Crystal record: AlZn3GaSe6 (R3m)

This crystal was modelled from ScZn3GaO6 (R3m; itself a constructed crystal) by replacing O by Se, then replacing Sc by Al.

Structure relaxed by r2SCAN+D3(BJ) in our DFT code. Relaxed separately: the hybrid HSE06+D3(BJ) (our DFT code), rVV10 (our DFT code) and the machine-learned potential PET-OMAD-S+D3(BJ).

Computing times, on virtual CPUs of a shared AMD EPYC server
Method | k-points | One run
r2SCAN+D3(BJ) (our DFT code) | 7×7×7 | 2.8 min on 1 CPU
rVV10 (our DFT code) | 7×7×7 | 2.1 min on 1 CPU
TPSS (VASP) | 7×7×7 | not given
HSE06+D3(BJ) (our DFT code) | 4×4×4 | 2.3 min on 2 CPUs
PET-OMAD-S+D3(BJ) | n/a | under 1 s on 1 CPU
One run is the wall time to compute the 11-atom cell from scratch, at fixed geometry with those k-points, plus any analysis of its bands, orbitals and charges, which differs between methods. Semilocal runs correct the energies, forces and stresses of HSE06+D3(BJ) (our DFT code) for a coarse k-mesh, and a single run's time leaves them out.

HSE06+D3(BJ) (our DFT code): In tests on layered crystals, this functional made a layer's own lattice about 1% too small, and put the layers about 3% too close. The HSE06+D3(BJ) k-mesh is coarse, which can put its gap about 0.1 eV off.

Trigonal, R3m (No. 160, hexagonal axes), with a = 3.885 Å, c = 56.635 Å
Se 3a (0, 0, 0.9304), 3a (0, 0, 0.8212), 3a (0, 0, 0.6574), 3a (0, 0, 0.5475), 3a (0, 0, 0.4293), 3a (0, 0, 0.0493)
Al 3a (0, 0, 0.7403)
Zn 3a (0, 0, 0.0074), 3a (0, 0, 0.8658), 3a (0, 0, 0.4739)
Ga 3a (0, 0, 0.6142)

Al has 6 Se at 2.57 to 2.63 Å; Zn has 4 Se at 2.37 to 2.53 Å; Ga has 4 Se at 2.44 Å.

At 0 K, r2SCAN+D3(BJ) finds no imaginary vibration at the zone centre.

Property | r2SCAN+D3(BJ) | HSE06+D3(BJ) | rVV10 | PET-OMAD-S+D3(BJ)
Band gap (eV) | 0.00 | 0.47 | 0.00 | n/a
Formation energy (eV/atom) | −0.761 | −0.759 | −0.621 | −0.579
Volume per atom (Å³) | 22.43 | 21.91 | 23.86 | 21.61
Bulk modulus (GPa) | n/a | n/a | 50 | 63
Harmonic-mean electron mass (m_e) | n/a | 0.145 | n/a | n/a
Harmonic-mean hole mass (m_e) | n/a | 0.29 | n/a | n/a
Shear modulus (GPa) | n/a | n/a | 19 | 24

It has no band gap in r2SCAN+D3(BJ).